Relaxed crystal structures

NdCo2B2 (I4/mmm), relaxed in r2SCAN:
{"group": "I4/mmm", "cell": {"a": 3.565, "c": 9.938}, "sites": [["Nd", "2a", 0, 0, 0], ["Co", "4d", 0, 0.5, 0.25], ["B", "4e", 0, 0, 0.3354]]}

BaCo2B2 (I4/mmm), relaxed in r2SCAN:
{"group": "I4/mmm", "cell": {"a": 3.624, "c": 11.359}, "sites": [["Ba", "2a", 0, 0, 0], ["Co", "4d", 0, 0.5, 0.25], ["B", "4e", 0, 0, 0.3139]]}

BaRh2B2 (I4/mmm), relaxed in r2SCANh:
{"group": "I4/mmm", "cell": {"a": 3.91, "c": 11.404}, "sites": [["Ba", "2a", 0, 0, 0], ["Rh", "4d", 0, 0.5, 0.25], ["B", "4e", 0, 0, 0.3151]]}
